Relaxed surfaces of Mg3Se2S (Immm)

Miller indices refer to the conventional cell with roughly a = 3.8 Å, b = 5.4 Å, c = 11.4 Å. A slab's termination, or an adsorbate's site, needn't be the most stable one. Unless it was free, the lattice is the bulk crystal's, which may come from another functional.

A (103) slab (15 Mg, 5 S and 10 Se atoms), relaxed in r2SCAN+rVV10:
30
Lattice="5.3732 0 0 -2.6866 8.0502 0 0 0 25.1886" pbc="T T F"
Se 2.687 0.027 7.085
Se 2.687 5.376 7.071
S 0 2.676 7.252
Mg 0 5.267 7.321
Mg 0 0.086 7.4
Mg 2.687 2.702 7.355
Mg 2.687 0.025 9.828
Mg 0 2.624 9.832
Se 0 5.391 9.927
Mg 2.687 5.44 9.891
S 2.687 8.047 9.914
Se 2.687 2.71 9.962
Mg 2.687 7.984 12.511
Se 2.687 0.027 12.582
Se 0 2.694 12.607
Mg 0 5.386 12.594
S 2.687 5.386 12.594
Mg 2.687 2.787 12.678
Se 0 0.012 15.227
S 2.687 2.724 15.275
Mg 2.687 5.331 15.298
Se 0 5.38 15.262
Mg 2.687 0.097 15.356
Mg 0 2.696 15.361
Mg 0 0.019 17.833
Mg 2.687 2.635 17.788
S 2.687 0.046 17.937
Mg 0 5.504 17.868
Se 0 2.695 18.104
Se 2.687 5.396 18.117

A (010) slab (15 Mg, 5 S and 10 Se atoms), relaxed in r2SCAN+rVV10:
30
Lattice="3.7915 0 0 0 11.3948 0 0 0 25.0664" pbc="T T F"
Se 1.896 1.922 7.035
Se 1.896 9.473 7.035
S 1.896 5.697 7.155
Mg 0 0 7.31
Mg 0 3.882 7.285
Mg 0 7.513 7.285
S 0 0 9.842
Mg 1.896 1.82 9.773
Mg 1.896 5.697 9.811
Mg 1.896 9.575 9.773
Se 0 3.786 9.882
Se 0 7.609 9.882
Mg 0 0 12.533
Se 1.896 1.896 12.533
Mg 0 3.889 12.533
S 1.896 5.697 12.533
Mg 0 7.506 12.533
Se 1.896 9.499 12.533
S 0 0 15.224
Se 0 3.786 15.185
Se 0 7.609 15.185
Mg 1.896 1.82 15.293
Mg 1.896 5.697 15.255
Mg 1.896 9.575 15.293
Mg 0 0 17.756
Mg 0 3.882 17.781
Mg 0 7.513 17.781
S 1.896 5.697 17.912
Se 1.896 1.922 18.031
Se 1.896 9.473 18.031
